Relaxed surfaces of HfGe (Cmcm)

Miller indices refer to the conventional cell with roughly a = 3.8 Å, b = 10.1 Å, c = 3.8 Å. A slab's termination, or an adsorbate's site, needn't be the most stable one. Unless it was free, the lattice is the bulk crystal's, which may come from another functional.

A (111) slab (8 Ge and 8 Hf atoms), relaxed in r2SCAN:
16
Lattice="5.3511 0 0 1.3116 5.2155 0 0 0 23.6233" pbc="T T F"
Ge 0.211 0.674 7.326
Hf 1.291 3.249 7.84
Ge 3.892 2.584 7.945
Hf 2.741 0.101 8.282
Hf 5.34 0.885 10.17
Ge 5.487 3.599 10.181
Hf 2.721 2.963 10.723
Ge 2.494 0.261 10.957
Ge 4.273 1.216 12.666
Hf 5.358 3.73 12.9
Ge 2.592 3.094 13.442
Hf 1.428 0.592 13.453
Hf 4.026 1.376 15.341
Ge 4.187 4.109 15.679
Hf 1.437 3.444 15.783
Ge 1.205 0.804 16.297

A (111) slab with H added as an adsorbate (16 Ge, 1 H and 16 Hf atoms), relaxed in r2SCAN with the first 16 atoms held:
33
Lattice="-4.0395 5.2155 0 -6.6627 -5.2155 0 0 0 23.6233" pbc="T T F"
Ge -6.452 -4.542 6.076
Ge -5.14 0.674 6.076
Hf -5.372 -1.966 6.59
Hf -4.06 3.249 6.59
Ge -8.122 -2.631 6.695
Ge -6.811 2.584 6.695
Hf -7.961 0.101 7.032
Hf -2.61 0.101 7.032
Hf -6.674 -4.331 8.92
Ge -6.526 -1.617 8.931
Hf -5.363 0.885 8.92
Ge -5.215 3.599 8.931
Hf -3.942 -2.253 9.473
Hf -2.63 2.963 9.473
Ge -8.208 0.261 9.707
Ge -2.857 0.261 9.707
Ge -6.446 1.233 11.439
Ge -1.073 1.23 11.406
Hf -5.334 3.727 11.622
Hf -6.651 -1.468 11.686
Ge -4.081 -2.12 12.21
Hf -9.276 0.59 12.205
Hf -3.921 0.596 12.18
Ge -2.761 3.098 12.173
Hf -6.69 1.398 14.149
Hf -1.352 1.418 14.073
Ge -2.428 -1.035 14.286
Ge -7.82 -1.113 14.492
Hf -3.939 3.366 14.511
Hf -5.194 -1.849 14.584
Ge -9.639 0.656 14.982
Ge -4.151 0.749 15.059
H -3.81 -2.927 15.474

A (111) slab with H added as an adsorbate (16 Ge, 1 H and 16 Hf atoms), relaxed in r2SCAN with the first 16 atoms held:
33
Lattice="-4.0395 5.2155 0 -6.6627 -5.2155 0 0 0 23.6233" pbc="T T F"
Ge -6.452 -4.542 6.076
Ge -5.14 0.674 6.076
Hf -5.372 -1.966 6.59
Hf -4.06 3.249 6.59
Ge -8.122 -2.631 6.695
Ge -6.811 2.584 6.695
Hf -7.961 0.101 7.032
Hf -2.61 0.101 7.032
Hf -6.674 -4.331 8.92
Ge -6.526 -1.617 8.931
Hf -5.363 0.885 8.92
Ge -5.215 3.599 8.931
Hf -3.942 -2.253 9.473
Hf -2.63 2.963 9.473
Ge -8.208 0.261 9.707
Ge -2.857 0.261 9.707
Ge -6.421 1.228 11.418
Ge -1.064 1.224 11.408
Hf -6.646 -1.478 11.642
Hf -5.352 3.745 11.652
Ge -4.066 -2.117 12.204
Hf -9.254 0.595 12.226
Hf -3.914 0.585 12.202
Ge -2.772 3.106 12.182
Hf -6.669 1.402 14.097
Hf -1.36 1.428 14.056
Ge -7.771 -1.086 14.321
Ge -2.445 -1.068 14.435
Hf -5.191 -1.683 14.568
Hf -3.877 3.518 14.561
Ge -4.131 0.873 15.047
Ge -9.487 0.92 15.053
H -9.877 -0.399 16.035
